Relaxed structures: P63mc InN(10-10) on Immm K2PtS2(011)

2 cells of InN(10-10) on 2 of K2PtS2(011), with [1-210] along [100]; the film is strained by +2.1% and +2.0% in the plane and −1.7% along its normal. The learned potential PET-MAD placed the film on the substrate, for up to three pairs of terminations. DFT then relaxed up to 6 Å on each side of the interface, with the rest of the substrate held and the rest of the film rigid, and the same atoms of each slab alone.

The interface (32 In, 16 K, 32 N, 8 Pt and 16 S atoms), relaxed in r2SCAN+rVV10:
104
Lattice="3.6101 0 0 0 11.6803 0 0 0 57.6" pbc="T T F"
K 3.609 1.288 6.667
K 1.804 7.128 6.667
S 1.802 3.858 7.033
S 3.607 9.698 7.033
Pt 3.605 4.74 8.277
Pt 1.8 10.58 8.277
S 1.801 5.673 9.502
S 3.606 11.513 9.502
K 1.804 2.476 10.035
K 3.609 8.316 10.035
K 0 5.433 12.155
K 1.805 11.274 12.155
S 0 2.225 12.661
S 1.805 8.065 12.661
Pt 1.805 3.152 13.884
Pt 0 8.993 13.884
S 0 4.08 15.108
S 1.805 9.92 15.108
K 0 0.871 15.614
K 1.805 6.712 15.614
K 1.805 3.857 17.778
K 0 9.697 17.778
S 1.805 0.648 18.284
S 0 6.489 18.284
Pt 0 1.576 19.507
Pt 1.805 7.416 19.507
S 1.805 2.504 20.731
S 0 8.344 20.731
K 0 5.135 21.237
K 1.805 10.975 21.237
K 3.595 2.24 23.397
K 1.83 8.082 23.398
S 1.637 4.91 23.87
S 0.182 10.748 23.872
Pt 3.44 5.779 25.136
Pt 1.99 11.619 25.135
S 0.227 0.809 26.392
S 1.594 6.652 26.391
K 2.123 3.367 26.731
K 3.302 9.214 26.744
In 0.864 0.137 29.036
N 0.888 3.874 28.985
In 1.007 5.979 29.034
N 0.989 9.712 28.978
N 2.671 0.987 29.874
In 2.708 3.185 29.946
N 2.811 6.828 29.873
In 2.779 9.025 29.947
In 2.716 0.247 31.956
N 2.73 3.907 31.997
In 2.771 6.087 31.955
N 2.757 9.747 31.997
N 0.913 0.988 32.907
In 0.926 3.181 32.94
N 0.963 6.828 32.906
In 0.951 9.02 32.94
In 0.939 0.264 34.962
N 0.939 3.91 34.972
In 0.939 6.104 34.962
N 0.939 9.75 34.972
N 2.744 0.989 35.935
In 2.743 3.184 35.946
N 2.744 6.83 35.935
In 2.743 9.024 35.946
In 2.744 0.264 37.976
N 2.744 3.91 37.987
In 2.744 6.104 37.976
N 2.744 9.75 37.987
N 0.939 0.989 38.95
N 0.939 6.83 38.95
In 0.938 3.184 38.96
In 0.938 9.024 38.96
In 0.939 0.264 40.991
N 0.939 3.91 41.002
In 0.939 6.104 40.991
N 0.939 9.75 41.002
N 2.744 0.989 41.964
In 2.743 3.184 41.975
N 2.744 6.83 41.964
In 2.743 9.024 41.975
In 2.744 0.264 44.006
N 2.744 3.91 44.017
In 2.744 6.104 44.006
N 2.744 9.75 44.017
N 0.939 0.989 44.979
In 0.938 3.184 44.99
N 0.939 6.83 44.979
In 0.938 9.024 44.99
In 0.942 0.279 47.032
N 0.94 3.92 47.037
In 0.942 6.12 47.032
N 0.94 9.761 47.037
In 2.745 3.165 47.939
In 2.745 9.005 47.939
N 2.747 0.988 47.989
N 2.747 6.828 47.989
In 2.75 0.286 50.108
N 2.747 3.941 50.05
In 2.75 6.126 50.108
N 2.747 9.781 50.05
In 0.941 3.021 50.706
In 0.941 8.861 50.706
N 0.945 0.997 50.944
N 0.945 6.837 50.944

The strained slab of P63mc InN(10-10) alone (32 In and 32 N atoms), relaxed in r2SCAN+rVV10:
64
Lattice="3.6101 0 0 0 11.6803 0 0 0 35.84" pbc="T T F"
N 0.944 3.901 6.949
N 0.944 9.741 6.949
In 0.944 0.091 7.184
In 0.944 5.931 7.183
In 2.749 3.194 7.786
In 2.749 9.034 7.786
N 2.749 1.013 7.855
N 2.749 6.853 7.855
N 2.749 3.904 9.908
N 2.749 9.744 9.908
In 2.749 0.24 9.95
In 2.749 6.08 9.95
N 0.944 0.999 10.864
In 0.944 3.196 10.861
N 0.944 6.839 10.864
In 0.944 9.037 10.861
In 0.945 0.261 12.907
N 0.944 3.907 12.918
In 0.945 6.101 12.907
N 0.944 9.747 12.918
N 2.75 0.986 13.88
In 2.749 3.181 13.891
N 2.75 6.826 13.88
In 2.749 9.021 13.891
In 2.75 0.261 15.922
N 2.749 3.907 15.933
In 2.75 6.101 15.922
N 2.749 9.747 15.933
N 0.945 0.986 16.895
In 0.944 3.181 16.906
N 0.945 6.826 16.895
In 0.944 9.021 16.906
In 0.945 0.261 18.936
N 0.944 3.907 18.947
In 0.945 6.101 18.936
N 0.944 9.747 18.947
N 2.75 0.986 19.91
In 2.749 3.181 19.92
N 2.75 6.826 19.91
In 2.749 9.021 19.92
In 2.75 0.261 21.951
N 2.749 3.907 21.962
In 2.75 6.101 21.951
N 2.749 9.747 21.962
N 0.945 0.986 22.924
In 0.944 3.181 22.935
N 0.945 6.826 22.924
In 0.944 9.021 22.935
In 0.947 0.276 24.977
N 0.945 3.917 24.983
In 0.947 6.116 24.977
N 0.945 9.757 24.983
N 2.753 0.985 25.935
In 2.751 3.162 25.885
N 2.753 6.825 25.935
In 2.751 9.002 25.885
N 2.753 3.938 27.995
N 2.753 9.778 27.995
In 2.755 0.282 28.054
In 2.755 6.123 28.054
In 0.947 3.018 28.651
In 0.947 8.858 28.651
N 0.95 0.994 28.89
N 0.95 6.834 28.89
